Relaxed structures: Pnma PdSi(111) on Fm-3m TaN(100)

2 cells of PdSi(111) on 9 of TaN(100), with [01-1] along [01-3]; the film is strained by +0.5% and −3.4% in the plane and +1.2% along its normal. The learned potential PET-MAD placed the film on the substrate, for up to three pairs of terminations. DFT then relaxed up to 6 Å on each side of the interface, with the rest of the substrate held and the rest of the film rigid, and the same atoms of each slab alone.

The interface (54 N, 40 Pd, 40 Si and 54 Ta atoms), relaxed in r2SCAN+rVV10:
188
Lattice="3.1032 6.2063 0 -12.4126 3.1032 0 0 0 40.32" pbc="T T F"
N -9.587 3.003 7.379
N -6.484 3.003 7.379
N -3.381 3.003 7.379
N -0.277 3.003 7.379
N -9.587 6.106 7.379
N -6.484 6.106 7.379
N -3.381 6.106 7.379
N -0.277 6.106 7.379
N 2.826 6.106 7.379
Ta -4.934 1.448 7.74
Ta -1.831 1.448 7.74
Ta -11.14 4.551 7.74
Ta -8.037 4.551 7.74
Ta -4.934 4.551 7.74
Ta -1.831 4.551 7.74
Ta 1.272 4.551 7.74
Ta -8.037 7.654 7.74
Ta -4.934 7.654 7.74
Ta -9.547 3.025 9.666
Ta -6.444 3.025 9.666
Ta -3.341 3.025 9.666
Ta -0.238 3.025 9.666
Ta -9.547 6.128 9.666
Ta -6.444 6.128 9.666
Ta -3.341 6.128 9.666
Ta -0.238 6.128 9.666
Ta 2.865 6.128 9.666
N -4.892 1.476 9.917
N -1.789 1.476 9.917
N -11.098 4.58 9.917
N -7.995 4.58 9.917
N -4.892 4.579 9.917
N -1.789 4.579 9.917
N 1.314 4.579 9.917
N -7.995 7.683 9.917
N -4.892 7.683 9.917
N -9.61 3.011 11.92
N -6.507 3.011 11.92
N -3.404 3.011 11.92
N -0.301 3.011 11.92
N -9.61 6.114 11.92
N -6.507 6.114 11.92
N -3.404 6.114 11.92
N -0.301 6.114 11.92
N 2.802 6.114 11.92
Ta -4.947 1.462 12.132
Ta -1.844 1.462 12.132
Ta -11.154 4.565 12.132
Ta -8.05 4.565 12.132
Ta -4.947 4.565 12.132
Ta -1.844 4.565 12.132
Ta 1.259 4.565 12.132
Ta -8.05 7.668 12.132
Ta -4.947 7.668 12.132
Ta -6.472 2.86 14.138
Ta -9.462 2.984 14.136
Ta -0.231 2.968 14.123
Ta -3.321 3.174 14.136
Ta -3.26 6.045 14.141
Ta -0.11 6.118 14.124
Ta 2.713 6.204 14.118
N -5.036 4.6 14.248
Ta -9.42 6.08 14.153
Ta -6.584 6.17 14.206
N -4.779 1.459 14.299
N -11.05 4.538 14.297
N 1.366 4.454 14.329
N -4.878 7.505 14.334
N -8.097 7.847 14.267
N -1.882 1.598 14.403
N -7.914 4.47 14.402
N -1.639 4.581 14.39
N -9.676 3.141 16.335
N -3.37 2.904 16.424
N -6.373 2.955 16.365
N -0.213 3.083 16.379
Ta -4.723 4.572 16.391
N 2.924 6.011 16.359
N -9.571 6.118 16.443
N -0.212 6.105 16.373
N -3.411 6.207 16.365
Ta -7.841 7.574 16.39
Ta -4.88 1.28 16.498
Ta -11.31 4.539 16.506
Ta 1.322 4.711 16.541
N -6.361 5.985 16.462
Ta -5.05 7.77 16.518
Ta -1.709 1.435 16.613
Ta -7.995 4.519 16.633
Ta -1.862 4.534 16.626
N -4.818 1.439 18.543
N -4.91 4.51 18.492
N -11.047 4.675 18.522
N -8.018 7.734 18.49
Ta -9.488 2.985 18.579
Ta -6.497 3.053 18.58
N 1.361 4.561 18.576
Ta -3.246 5.954 18.62
Ta 2.807 6.255 18.605
N -4.823 7.58 18.608
N -1.957 1.362 18.749
Ta -3.175 3.078 18.685
N -1.488 4.644 18.694
Ta -9.336 6.021 18.724
Ta -6.483 6.126 18.791
N -7.938 4.458 18.892
Ta -0.107 3.11 19.311
Ta -0.34 6.201 19.558
Si 0.023 1.138 21.142
Si -6.324 2.582 21.118
Si -1.861 4.044 21.163
Si -7.989 6.067 21.243
Si -10.039 3.064 21.257
Si -5.47 6.076 21.253
Pd -4.222 3.892 21.363
Si 0.714 4.537 21.398
Pd -10.384 5.621 21.372
Pd -2.897 6.31 21.442
Si -4.002 1.485 21.579
Pd -9.144 8.125 21.649
Pd 1.145 6.668 22.474
Pd -5.037 8.154 22.549
Pd -6.677 4.424 22.763
Pd -0.441 2.861 22.89
Si -4.525 3.35 23.648
Si -10.676 4.873 23.643
Pd -2.474 4.607 23.809
Pd -8.666 6.197 23.829
Si 0.026 4.974 23.977
Si 2.594 5.276 24.006
Si -6.185 6.505 23.964
Si -3.585 6.771 23.968
Pd -1.121 7.111 24.117
Pd -7.349 8.674 24.121
Si -8.404 3.733 24.338
Si -2.192 2.175 24.367
Pd 0.012 1.162 25.22
Pd -6.236 2.691 25.163
Pd 1.45 3.592 25.483
Pd -4.768 5.13 25.476
Si -2.568 4.09 26.228
Si -8.775 5.641 26.228
Pd -0.563 5.388 26.466
Pd -6.769 6.939 26.466
Si -4.795 1.353 26.628
Si -11.001 2.905 26.628
Si 1.945 5.675 26.638
Si -4.262 7.227 26.638
Pd -2.287 1.641 26.804
Pd -8.494 3.193 26.804
Si -0.282 2.939 27.041
Si -6.489 4.491 27.041
Pd -4.287 3.464 27.799
Pd -10.493 5.016 27.799
Pd -2.847 5.883 28.103
Pd -9.053 7.435 28.103
Si -0.68 4.822 28.868
Si -6.887 6.373 28.868
Pd 1.34 6.133 29.102
Pd -4.867 7.684 29.102
Si -5.496 1.807 29.23
Si -11.702 3.359 29.23
Si -2.895 2.092 29.302
Si -9.102 3.643 29.302
Pd -0.412 2.405 29.419
Pd -6.619 3.957 29.419
Si 1.625 3.704 29.645
Si -4.582 5.255 29.645
Pd -2.432 4.182 30.416
Pd -8.638 5.733 30.416
Pd -1.02 6.608 30.606
Pd -7.226 8.159 30.606
Pd 0.131 0.605 31.611
Pd -6.075 2.157 31.611
Si 1.19 5.534 31.575
Si -5.016 7.085 31.575
Si -3.677 2.532 31.862
Pd 1.411 3.103 31.925
Si -9.884 4.084 31.862
Pd -4.795 4.655 31.925
Si -1.021 2.723 31.981
Si -7.228 4.275 31.981
Si -2.76 6.006 32.33
Si -8.966 7.558 32.33
Pd -0.739 4.875 32.807
Pd -6.946 6.426 32.807
Pd -2.328 1.122 33.075
Pd -8.534 2.674 33.075

The slab of Fm-3m TaN(100) alone (54 N and 54 Ta atoms), relaxed in r2SCAN+rVV10:
108
Lattice="3.1032 6.2063 0 -12.4126 3.1032 0 0 0 25.6" pbc="T T F"
N -9.587 3.003 7.036
N -6.484 3.003 7.036
N -3.381 3.003 7.036
N -0.277 3.003 7.036
N -9.587 6.106 7.036
N -6.484 6.106 7.036
N -3.381 6.106 7.036
N -0.277 6.106 7.036
N 2.826 6.106 7.036
Ta -4.934 1.448 7.397
Ta -1.831 1.448 7.397
Ta -11.14 4.551 7.397
Ta -8.037 4.551 7.397
Ta -4.934 4.551 7.397
Ta -1.831 4.551 7.397
Ta 1.272 4.551 7.397
Ta -8.037 7.654 7.397
Ta -4.934 7.654 7.397
Ta -9.547 3.025 9.322
Ta -6.444 3.025 9.322
Ta -3.341 3.025 9.322
Ta -0.238 3.025 9.322
Ta -9.547 6.128 9.322
Ta -6.444 6.128 9.322
Ta -3.341 6.128 9.322
Ta -0.238 6.128 9.322
Ta 2.865 6.128 9.322
N -4.892 1.476 9.574
N -1.789 1.476 9.574
N -11.098 4.58 9.574
N -7.995 4.58 9.574
N -4.892 4.579 9.574
N -1.789 4.579 9.574
N 1.314 4.579 9.574
N -7.995 7.683 9.574
N -4.892 7.683 9.574
N -9.61 3.011 11.577
N -6.507 3.011 11.577
N -3.404 3.011 11.577
N -0.301 3.011 11.577
N -9.61 6.114 11.577
N -6.507 6.114 11.577
N -3.404 6.114 11.577
N -0.301 6.114 11.577
N 2.802 6.114 11.577
Ta -4.947 1.462 11.788
Ta -1.844 1.462 11.788
Ta -11.154 4.565 11.788
Ta -8.05 4.565 11.788
Ta -4.947 4.565 11.788
Ta -1.844 4.565 11.788
Ta 1.259 4.565 11.788
Ta -8.05 7.668 11.788
Ta -4.947 7.668 11.788
Ta -0.018 0.137 13.751
Ta -9.326 3.238 13.754
Ta -6.222 3.236 13.751
Ta -3.122 3.239 13.753
Ta -0.016 3.239 13.752
Ta -9.325 6.337 13.752
Ta -6.225 6.344 13.753
Ta -3.119 6.341 13.752
Ta -0.016 6.339 13.753
N -4.678 1.679 14.049
N -1.578 1.682 14.046
N -10.886 4.782 14.049
N -7.78 4.782 14.05
N -4.682 4.785 14.045
N 1.529 4.782 14.047
N -7.785 7.888 14.046
N -4.678 7.885 14.05
N -1.576 4.782 14.051
N -0.099 0.064 16.03
N -9.405 3.168 16.036
N -6.301 3.169 16.032
N -3.203 3.164 16.036
N -0.093 3.174 16.032
N -9.409 6.263 16.034
N -6.301 6.277 16.035
N -3.201 6.268 16.031
N -0.094 6.272 16.037
Ta -1.64 1.62 16.25
Ta -4.751 4.721 16.249
Ta -7.86 7.823 16.249
Ta -4.756 1.617 16.25
Ta -10.965 4.718 16.251
Ta -7.849 4.724 16.251
Ta -1.651 4.72 16.252
Ta 1.462 4.723 16.25
Ta -4.746 7.825 16.251
Ta -0.044 0.107 18.181
Ta -9.35 3.215 18.182
Ta -6.262 3.208 18.181
Ta -3.143 3.211 18.182
Ta -0.049 3.216 18.182
Ta -9.355 6.308 18.181
Ta -6.254 6.315 18.182
Ta -3.144 6.315 18.181
Ta -0.053 6.312 18.182
N -4.701 1.663 18.566
N -1.603 1.656 18.565
N -10.912 4.762 18.565
N -7.803 4.761 18.575
N -4.707 4.763 18.556
N -1.601 4.761 18.577
N 1.505 4.759 18.563
N -7.809 7.87 18.564
N -4.705 7.858 18.571

The strained slab of Pnma PdSi(111) alone (40 Pd and 40 Si atoms), relaxed in r2SCAN+rVV10:
80
Lattice="3.1032 6.2063 0 -12.4126 3.1032 0 0 0 25.6" pbc="T T F"
Si 0.115 1.236 6.749
Si -6.092 2.787 6.749
Si -1.693 4.599 7.028
Si 0.744 4.632 7.048
Si -7.9 6.151 7.028
Si -5.462 6.184 7.048
Pd -4.088 4.124 7.098
Pd -10.294 5.675 7.098
Pd -2.891 6.634 7.314
Pd -9.097 8.186 7.314
Si -3.862 1.654 7.379
Si -10.068 3.205 7.379
Pd -1.847 0.57 8.206
Pd -8.053 2.122 8.206
Pd -0.317 2.94 8.613
Pd -6.523 4.492 8.613
Si -4.386 3.44 9.342
Si -10.592 4.992 9.342
Pd -2.347 4.764 9.585
Pd -8.553 6.316 9.585
Si 0.137 5.088 9.659
Si -6.069 6.639 9.659
Si -3.479 6.942 9.673
Si -9.686 8.494 9.673
Pd -4.099 1.026 9.939
Pd -10.306 2.578 9.939
Si -2.071 2.306 10.091
Si -8.277 3.858 10.091
Pd 0.093 1.264 10.936
Pd -6.113 2.816 10.936
Pd 1.543 3.711 11.18
Pd -4.664 5.263 11.18
Si -2.468 4.198 11.961
Si -8.675 5.75 11.961
Pd -0.463 5.496 12.2
Pd -6.669 7.048 12.2
Si -4.695 1.462 12.361
Si -10.901 3.013 12.361
Si 2.045 5.783 12.371
Si -4.162 7.335 12.371
Pd -2.188 1.75 12.537
Pd -8.394 3.301 12.537
Si -0.182 3.048 12.775
Si -6.389 4.599 12.775
Pd -4.187 3.573 13.533
Pd -10.393 5.124 13.533
Pd -2.747 5.992 13.837
Pd -8.953 7.543 13.837
Si -0.58 4.93 14.602
Si -6.787 6.482 14.602
Pd 1.44 6.241 14.835
Pd -4.767 7.793 14.835
Si -5.396 1.916 14.964
Si -2.795 2.2 15.035
Si -11.602 3.467 14.964
Si -9.002 3.752 15.035
Pd -0.312 2.513 15.152
Pd -6.519 4.065 15.152
Si 1.725 3.812 15.379
Si -4.482 5.364 15.379
Pd -2.332 4.29 16.149
Pd -8.538 5.842 16.149
Pd -0.92 6.716 16.339
Pd -7.126 8.268 16.339
Pd 0.231 0.714 17.344
Pd -5.975 2.265 17.344
Si 1.29 5.642 17.308
Si -4.916 7.194 17.308
Si -3.577 2.641 17.596
Si -9.784 4.192 17.596
Si -0.921 2.832 17.714
Pd 1.511 3.212 17.659
Si -7.128 4.383 17.714
Pd -4.695 4.763 17.659
Si -2.66 6.115 18.063
Si -8.866 7.666 18.063
Pd -0.639 4.983 18.541
Pd -6.846 6.535 18.541
Pd -2.228 1.231 18.809
Pd -8.434 2.782 18.809

The interface (54 N, 40 Pd, 40 Si and 54 Ta atoms), relaxed in r2SCAN+rVV10:
188
Lattice="3.1032 6.2063 0 -12.4126 3.1032 0 0 0 40.32" pbc="T T F"
N -9.587 3.003 7.376
N -6.484 3.003 7.376
N -3.381 3.003 7.376
N -0.277 3.003 7.376
N -9.587 6.106 7.376
N -6.484 6.106 7.376
N -3.381 6.106 7.376
N -0.277 6.106 7.376
N 2.826 6.106 7.376
Ta -4.934 1.448 7.737
Ta -1.831 1.448 7.737
Ta -11.14 4.551 7.737
Ta -8.037 4.551 7.737
Ta -4.934 4.551 7.737
Ta -1.831 4.551 7.737
Ta 1.272 4.551 7.737
Ta -8.037 7.654 7.737
Ta -4.934 7.654 7.737
Ta -9.547 3.025 9.662
Ta -6.444 3.025 9.662
Ta -3.341 3.025 9.662
Ta -0.238 3.025 9.662
Ta -9.547 6.128 9.662
Ta -6.444 6.128 9.662
Ta -3.341 6.128 9.662
Ta -0.238 6.128 9.662
Ta 2.865 6.128 9.662
N -4.892 1.476 9.914
N -1.789 1.476 9.914
N -11.098 4.58 9.914
N -7.995 4.58 9.914
N -4.892 4.579 9.914
N -1.789 4.579 9.914
N 1.314 4.579 9.914
N -7.995 7.683 9.914
N -4.892 7.683 9.914
N -9.61 3.011 11.917
N -6.507 3.011 11.917
N -3.404 3.011 11.917
N -0.301 3.011 11.917
N -9.61 6.114 11.917
N -6.507 6.114 11.917
N -3.404 6.114 11.917
N -0.301 6.114 11.917
N 2.802 6.114 11.917
Ta -4.947 1.462 12.129
Ta -1.844 1.462 12.129
Ta -11.154 4.565 12.129
Ta -8.05 4.565 12.129
Ta -4.947 4.565 12.129
Ta -1.844 4.565 12.129
Ta 1.259 4.565 12.129
Ta -8.05 7.668 12.129
Ta -4.947 7.668 12.129
Ta -9.434 3.027 14.098
Ta -6.389 2.987 14.11
Ta -3.29 3.024 14.114
Ta -0.293 2.982 14.126
Ta -6.404 6.136 14.105
Ta -3.251 6.122 14.147
Ta -0.166 6.098 14.121
Ta 2.897 6.081 14.131
Ta -9.445 6.151 14.141
N -11.052 4.585 14.307
N -1.766 1.419 14.432
N -4.814 1.46 14.415
N 1.333 4.495 14.382
N -7.909 4.578 14.382
N -4.848 4.587 14.371
N -1.737 4.584 14.415
N -4.821 7.636 14.379
N -7.907 7.711 14.415
N -9.416 3.059 16.311
N -3.348 3.116 16.262
N -6.41 2.907 16.355
N -0.205 2.909 16.446
N -9.471 6.118 16.361
N -6.356 6.112 16.442
N -3.291 6.124 16.375
Ta -10.987 4.464 16.497
N 2.837 6.127 16.471
N -0.2 6.161 16.459
Ta -7.83 4.547 16.633
Ta 1.258 4.518 16.61
Ta -4.919 7.688 16.646
Ta -1.915 1.615 16.706
Ta -4.897 4.47 16.669
Ta -1.72 4.577 16.669
Ta -7.904 7.719 16.662
Ta -4.825 1.502 16.751
N -10.925 4.699 18.519
Ta -6.4 3.116 18.625
Ta 2.895 5.947 18.628
N -1.594 1.305 18.717
Ta -9.57 2.949 18.655
Ta -0.115 3.035 18.748
N -8.084 4.62 18.691
N -4.724 4.697 18.703
Ta -0.23 5.977 18.71
N -2.033 7.354 18.721
N -4.775 7.634 18.733
N 1.496 4.445 18.764
N -1.87 4.603 18.794
Ta -6.446 6.171 18.754
N -8.064 7.523 18.84
Ta -3.006 2.905 19.028
Ta -9.488 6.058 19.431
Ta -3.462 6.09 19.613
Pd -11.394 3.982 20.835
Pd -5.197 2.345 20.881
Si -3.063 1.318 21.224
Si -9.343 2.747 21.246
Pd -1.122 2.711 21.506
Si 1.359 3.138 21.537
Pd -7.315 4.076 21.558
Si -4.8 4.489 21.598
Si -2.271 4.839 21.624
Si -8.434 6.267 21.729
Pd -5.969 6.512 21.705
Pd 0.196 5.189 21.829
Si 2.267 6.359 21.994
Si -3.99 7.782 21.968
Pd -7.94 8.339 22.909
Pd -1.729 6.839 22.994
Pd -9.652 4.601 23.102
Pd -3.413 3.116 23.16
Si -1.274 2.024 23.862
Si -7.491 3.607 23.896
Pd 0.766 3.312 24.096
Pd -5.442 4.876 24.124
Si -2.944 5.185 24.303
Si -9.17 6.695 24.27
Si -6.52 7.022 24.314
Si -0.314 5.477 24.353
Pd -4.068 7.361 24.45
Pd 2.151 5.794 24.463
Si -5.143 2.454 24.71
Si -11.349 3.987 24.696
Pd -2.958 1.402 25.488
Pd -9.176 2.938 25.469
Pd -1.504 3.829 25.783
Pd -7.72 5.386 25.789
Si 0.685 2.791 26.546
Si -5.521 4.343 26.546
Pd -3.516 5.64 26.785
Pd -9.722 7.192 26.785
Si 1.561 6.261 26.946
Si -4.645 7.812 26.946
Si -1.008 5.928 26.956
Si -7.215 7.479 26.956
Pd -5.241 1.894 27.122
Pd -11.447 3.446 27.122
Si -3.235 3.192 27.359
Si -9.442 4.744 27.359
Pd -1.053 2.146 28.116
Pd -7.259 3.698 28.116
Pd 0.392 4.585 28.403
Pd -5.814 6.136 28.403
Si -3.651 5.053 29.175
Si -9.858 6.605 29.175
Pd -1.643 6.366 29.361
Pd -7.849 7.918 29.361
Si 0.342 0.763 29.63
Si -5.864 2.315 29.63
Si 0.836 6.691 29.588
Si -5.371 8.243 29.588
Pd -3.379 2.621 29.744
Pd -9.586 4.173 29.744
Si -1.352 3.954 29.972
Si -7.558 5.506 29.972
Pd 0.781 2.895 30.643
Pd -5.426 4.446 30.643
Pd 2.25 5.302 30.961
Pd -3.956 6.853 30.961
Si -1.791 5.763 31.851
Si -7.998 7.314 31.851
Pd -2.844 0.782 32.017
Pd -9.05 2.334 32.017
Si -0.304 1.192 32.198
Si -6.51 2.744 32.198
Pd -1.571 3.288 32.228
Pd -7.778 4.839 32.228
Si -4.112 2.786 32.371
Si -10.318 4.337 32.371
Si 0.442 4.609 32.615
Si -5.764 6.16 32.615
Pd -3.725 5.004 33.016
Pd -9.931 6.555 33.016

The strained slab of Pnma PdSi(111) alone (40 Pd and 40 Si atoms), relaxed in r2SCAN+rVV10:
80
Lattice="3.1032 6.2063 0 -12.4126 3.1032 0 0 0 25.6" pbc="T T F"
Pd -5.01 2.471 6.71
Pd -11.216 4.022 6.71
Si -2.964 1.325 7.066
Si -9.17 2.876 7.066
Si 1.533 3.159 7.294
Si -4.673 4.71 7.294
Pd -0.951 2.651 7.518
Pd -7.157 4.203 7.518
Si -2.259 4.725 7.511
Si -8.466 6.276 7.511
Pd 0.288 5.158 7.694
Pd -5.918 6.71 7.695
Si 2.362 6.37 7.824
Si -3.844 7.921 7.824
Pd -1.711 6.809 8.747
Pd -7.917 8.36 8.747
Pd -3.298 3.018 9.065
Pd -9.505 4.57 9.065
Si -1.185 1.981 9.768
Si -7.391 3.533 9.768
Pd 0.855 3.285 9.978
Pd -5.351 4.837 9.978
Si -2.88 5.153 10.126
Si -0.251 5.443 10.122
Si -9.086 6.705 10.125
Si -6.457 6.994 10.122
Pd 2.217 5.766 10.352
Pd -3.989 7.317 10.352
Si -5.067 2.405 10.546
Si -11.273 3.957 10.546
Pd -2.904 1.334 11.356
Pd -9.111 2.885 11.356
Pd -1.455 3.788 11.621
Pd -7.661 5.339 11.621
Si 0.736 2.73 12.392
Si -5.47 4.281 12.392
Pd -3.464 5.579 12.63
Pd -9.671 7.131 12.63
Si -0.957 5.867 12.802
Si 1.613 6.2 12.792
Si -7.164 7.418 12.802
Si -4.594 7.751 12.792
Pd -5.189 1.833 12.968
Pd -11.396 3.385 12.968
Si -3.184 3.131 13.205
Si -9.39 4.682 13.205
Pd -1.001 2.085 13.961
Pd -7.208 3.636 13.961
Pd 0.443 4.524 14.248
Pd -5.763 6.075 14.248
Si -3.6 4.992 15.02
Si -9.806 6.544 15.02
Pd -1.592 6.305 15.207
Pd -7.798 7.857 15.207
Si 0.887 6.63 15.434
Si -5.319 8.182 15.434
Si -5.813 2.253 15.475
Si -12.019 3.805 15.475
Pd -3.328 2.56 15.589
Pd -9.535 4.112 15.589
Si -1.301 3.893 15.818
Si -7.507 5.445 15.818
Pd 0.832 2.834 16.488
Pd -5.374 4.385 16.488
Pd 2.301 5.24 16.807
Pd -3.905 6.792 16.807
Si -1.74 5.701 17.697
Si -7.946 7.253 17.697
Pd -2.793 0.721 17.862
Pd -8.999 2.272 17.862
Si -0.253 1.131 18.044
Si -6.459 2.683 18.044
Pd -1.52 3.227 18.074
Pd -7.726 4.778 18.074
Si -4.061 2.724 18.217
Si -10.267 4.276 18.217
Si 0.494 4.547 18.46
Si -5.713 6.099 18.46
Pd -3.674 4.942 18.861
Pd -9.88 6.494 18.861

The interface (54 N, 40 Pd, 40 Si and 54 Ta atoms), relaxed in r2SCAN+rVV10:
188
Lattice="3.1032 6.2063 0 -12.4126 3.1032 0 0 0 40.32" pbc="T T F"
N -9.587 3.003 7.425
N -6.484 3.003 7.425
N -3.381 3.003 7.425
N -0.277 3.003 7.425
N -9.587 6.106 7.425
N -6.484 6.106 7.425
N -3.381 6.106 7.425
N -0.277 6.106 7.425
N 2.826 6.106 7.425
Ta -4.934 1.448 7.787
Ta -1.831 1.448 7.787
Ta -11.14 4.551 7.787
Ta -8.037 4.551 7.787
Ta -4.934 4.551 7.787
Ta -1.831 4.551 7.787
Ta 1.272 4.551 7.787
Ta -8.037 7.654 7.787
Ta -4.934 7.654 7.787
Ta -9.547 3.025 9.712
Ta -6.444 3.025 9.712
Ta -3.341 3.025 9.712
Ta -0.238 3.025 9.712
Ta -9.547 6.128 9.712
Ta -6.444 6.128 9.712
Ta -3.341 6.128 9.712
Ta -0.238 6.128 9.712
Ta 2.865 6.128 9.712
N -4.892 1.476 9.963
N -1.789 1.476 9.963
N -11.098 4.58 9.963
N -7.995 4.58 9.963
N -4.892 4.579 9.963
N -1.789 4.579 9.963
N 1.314 4.579 9.963
N -7.995 7.683 9.963
N -4.892 7.683 9.963
N -9.61 3.011 11.967
N -6.507 3.011 11.967
N -3.404 3.011 11.967
N -0.301 3.011 11.967
N -9.61 6.114 11.967
N -6.507 6.114 11.967
N -3.404 6.114 11.967
N -0.301 6.114 11.967
N 2.802 6.114 11.967
Ta -4.947 1.462 12.178
Ta -1.844 1.462 12.178
Ta -11.154 4.565 12.178
Ta -8.05 4.565 12.178
Ta -4.947 4.565 12.178
Ta -1.844 4.565 12.178
Ta 1.259 4.565 12.178
Ta -8.05 7.668 12.178
Ta -4.947 7.668 12.178
Ta -9.522 3.108 14.167
Ta -6.432 3.098 14.155
Ta -3.339 3.15 14.165
Ta -0.331 3.092 14.189
Ta -0.21 6.147 14.173
Ta -9.46 6.229 14.17
Ta -6.459 6.177 14.188
Ta -3.277 6.216 14.168
Ta 2.906 6.175 14.171
N -11.081 4.702 14.345
N -1.811 1.505 14.431
N -4.839 1.558 14.431
N -7.982 4.635 14.448
N 1.326 4.579 14.375
N -4.878 4.693 14.42
N -4.88 7.718 14.421
N -1.79 4.677 14.508
N -7.931 7.772 14.46
N -0.308 0.102 16.419
N -6.369 2.958 16.39
N -3.373 3.207 16.379
N -9.539 6.136 16.394
N -6.425 6.211 16.408
N -9.551 3.095 16.495
N -0.195 3.069 16.487
Ta -11.085 4.524 16.524
N -0.174 6.095 16.47
Ta 1.469 4.668 16.593
N -3.365 6.209 16.56
Ta -4.914 7.864 16.637
Ta -4.717 1.51 16.682
Ta -1.946 1.631 16.673
Ta -7.9 4.583 16.681
Ta -5.008 4.562 16.654
Ta -1.78 4.604 16.747
Ta -8.078 7.745 16.694
Ta -6.581 3.214 18.648
N 1.377 4.466 18.628
N -11.078 4.708 18.559
Ta -9.341 9.139 18.61
Ta -0.38 3.167 18.728
N -4.985 4.795 18.725
Ta -0.297 6.124 18.704
Ta -3.192 6.163 18.71
N -5.052 7.575 18.666
N -1.793 1.479 18.788
N -4.97 1.583 18.824
Ta -9.62 3.055 18.846
Ta -3.471 3.052 18.796
N -8.122 4.785 18.768
N -7.986 7.509 18.845
N -1.875 4.588 19.023
Ta -9.644 6.052 19.501
Ta -6.517 6.169 19.497
Pd -4.393 7.712 20.814
Pd 1.82 6.272 20.9
Pd 0.335 2.414 21.204
Pd -5.93 3.858 21.219
Si -10.036 4.274 21.423
Si -3.791 2.788 21.497
Pd -8.076 5.707 21.888
Si -9.188 7.801 21.905
Pd -1.798 4.148 22.043
Si 0.619 4.539 21.958
Si -5.602 6.044 22.034
Si -2.92 6.297 21.973
Pd -0.523 6.648 22.227
Pd -6.759 8.185 22.177
Si -1.581 1.764 22.535
Si -7.812 3.274 22.473
Pd -5.542 2.126 23.308
Pd -11.779 3.682 23.251
Pd -4.159 4.629 23.454
Pd -10.35 6.204 23.511
Si -1.998 3.597 24.344
Si -8.205 5.162 24.292
Pd 0.057 4.847 24.514
Pd -6.143 6.421 24.513
Si 2.56 5.15 24.677
Si -3.655 6.701 24.685
Si -1.026 7.008 24.707
Si -7.246 8.58 24.675
Pd -1.657 1.116 24.905
Pd -7.859 2.696 24.877
Si 0.376 2.405 25.078
Si -5.836 3.981 25.083
Pd -3.697 2.941 25.869
Pd -9.884 4.479 25.868
Pd -2.219 5.366 26.186
Pd -8.425 6.917 26.186
Si -0.012 4.338 26.946
Si -6.218 5.89 26.946
Pd 1.994 5.636 27.185
Pd -4.213 7.188 27.185
Si -2.239 1.602 27.346
Si -8.445 3.154 27.346
Si -4.809 1.269 27.356
Si -11.015 2.821 27.356
Pd 0.269 1.89 27.522
Pd -5.937 3.442 27.522
Si -3.932 4.739 27.759
Si -10.139 6.291 27.759
Pd -1.747 3.685 28.523
Pd -7.954 5.236 28.523
Pd -0.312 6.12 28.786
Pd -6.518 7.671 28.786
Si 1.852 5.065 29.602
Si -4.354 6.616 29.602
Pd -5.454 1.713 29.718
Pd -11.66 3.264 29.718
Si -2.941 1.994 30.02
Si -9.148 3.546 30.02
Si -0.378 2.292 30.067
Si -6.585 3.843 30.067
Pd -4.079 4.158 30.117
Pd -10.285 5.709 30.117
Si -2.058 5.507 30.364
Si -8.264 7.059 30.364
Pd 0.103 4.44 31.059
Pd -6.103 5.991 31.059
Pd -1.496 0.602 31.529
Pd -7.703 2.154 31.529
Si -2.54 7.299 32.225
Si -8.746 8.85 32.225
Pd -3.551 2.317 32.385
Pd -9.758 3.868 32.385
Si -0.978 2.766 32.649
Si -7.185 4.317 32.649
Pd -2.333 4.837 32.618
Pd -8.54 6.389 32.618
Si -4.766 4.366 32.654
Si -10.972 5.917 32.654
Si -0.338 6.166 32.922
Si -6.545 7.718 32.922

The strained slab of Pnma PdSi(111) alone (40 Pd and 40 Si atoms), relaxed in r2SCAN+rVV10:
80
Lattice="3.1032 6.2063 0 -12.4126 3.1032 0 0 0 25.6" pbc="T T F"
Pd 1.865 6.422 6.774
Pd -4.341 7.973 6.774
Pd 0.302 2.635 7.053
Pd -5.904 4.187 7.053
Si -3.853 3.069 7.451
Si -10.059 4.621 7.451
Si 0.566 4.804 7.827
Si -5.64 6.356 7.827
Pd -1.839 4.42 7.928
Pd -8.045 5.972 7.928
Si -2.962 6.544 7.935
Si -9.168 8.095 7.935
Pd -0.574 6.923 8.211
Pd -6.781 8.474 8.211
Si -1.623 2.006 8.275
Si -7.83 3.557 8.275
Pd -5.624 2.457 9.216
Pd -11.83 4.009 9.216
Pd -4.184 4.915 9.416
Pd -10.391 6.467 9.416
Si -2.06 3.842 10.214
Si -8.266 5.393 10.214
Pd -0.004 5.109 10.409
Pd -6.21 6.661 10.409
Si -4.209 1.075 10.596
Si -10.415 2.626 10.596
Si 2.483 5.442 10.568
Si -3.724 6.994 10.568
Pd -1.747 1.4 10.747
Pd -7.953 2.951 10.747
Si 0.285 2.698 10.976
Si -5.921 4.25 10.976
Pd -3.756 3.194 11.78
Pd -9.962 4.746 11.78
Pd -2.311 5.624 12.071
Pd -8.518 7.176 12.071
Si -0.105 4.597 12.831
Si -6.311 6.149 12.831
Pd 1.901 5.895 13.069
Pd -4.306 7.447 13.069
Si -4.902 1.528 13.241
Si -2.332 1.861 13.231
Si -11.108 3.079 13.241
Si -8.538 3.412 13.231
Pd 0.176 2.149 13.407
Pd -6.03 3.7 13.407
Si -4.025 4.998 13.644
Si -10.232 6.55 13.644
Pd -1.84 3.943 14.408
Pd -8.046 5.495 14.408
Pd -0.405 6.378 14.671
Pd -6.611 7.93 14.671
Si 1.76 5.323 15.487
Si -4.447 6.875 15.487
Pd -5.547 1.971 15.603
Pd -11.753 3.523 15.603
Si -3.034 2.253 15.904
Si -9.241 3.804 15.904
Si -0.471 2.55 15.951
Si -6.678 4.102 15.951
Pd -4.172 4.416 16.002
Pd -10.378 5.968 16.002
Si -2.15 5.766 16.249
Si -8.357 7.318 16.249
Pd 0.01 4.698 16.944
Pd -6.196 6.25 16.944
Pd -1.589 0.861 17.413
Pd -7.796 2.412 17.413
Si -2.633 7.557 18.109
Si -8.839 9.109 18.109
Pd -3.644 2.575 18.27
Pd -9.85 4.127 18.27
Si -1.071 3.025 18.534
Si 1.347 3.073 18.539
Si -7.278 4.576 18.534
Si -4.859 4.624 18.539
Pd -2.426 5.096 18.503
Pd -8.633 6.647 18.503
Si -0.431 6.425 18.806
Si -6.638 7.977 18.806
